Relaxed structures from a DFT study of gaseous SiMe3(NEtMe); name: (ethylmethylamino)trimethylsilane

They can include metastable forms and fragments. An ion may have rearranged or come apart. Learned potentials proposed many of the starting structures.

The neutral form of SiMe3(NEtMe) (6 C, 17 H, 1 N and 1 Si atoms, singlet), relaxed in ωB97X-D3(BJ):
25
pbc="F F F"
Si 0.726 -0.397 0.494
C -0.324 -0.67 2.027
H 0.305 -0.889 2.906
H -0.934 0.217 2.258
H -1.011 -1.521 1.89
C 1.822 1.096 0.759
H 1.241 2.005 0.978
H 2.486 0.912 1.619
H 2.457 1.295 -0.119
C 1.786 -1.921 0.247
H 2.423 -2.09 1.132
H 2.442 -1.808 -0.631
H 1.181 -2.83 0.103
C -1.713 1.89 -0.638
C -0.575 1.2 -1.396
N -0.244 -0.134 -0.919
C -1.194 -1.16 -1.308
H -2.637 1.291 -0.666
H -1.443 2.041 0.42
H -1.939 2.876 -1.076
H -0.836 1.132 -2.469
H 0.327 1.829 -1.344
H -1.304 -1.195 -2.407
H -2.203 -1.017 -0.875
H -0.838 -2.151 -0.985

The cation of SiMe3(NEtMe) (6 C, 17 H, 1 N and 1 Si atoms, charge +1, doublet), relaxed in ωB97X-D3(BJ):
25
pbc="F F F"
Si 0.477 0.972 -0.05
C -0.863 1.932 0.785
H -1.244 1.445 1.695
H -0.438 2.903 1.092
H -1.707 2.149 0.112
C 1.011 1.7 -1.667
H 1.428 2.702 -1.469
H 1.796 1.114 -2.168
H 0.165 1.828 -2.359
C 1.875 0.49 1.068
H 2.618 -0.148 0.567
H 1.521 -0.023 1.975
H 2.393 1.409 1.387
C -1.384 -1.757 1.356
C -1.552 -1.131 -0.04
N -0.268 -0.668 -0.528
C 0.478 -1.576 -1.36
H -0.695 -2.614 1.328
H -2.366 -2.113 1.698
H -1.01 -1.023 2.083
H -1.959 -1.87 -0.747
H -2.232 -0.269 0.015
H 0.009 -1.597 -2.362
H 0.424 -2.599 -0.95
H 1.523 -1.257 -1.46
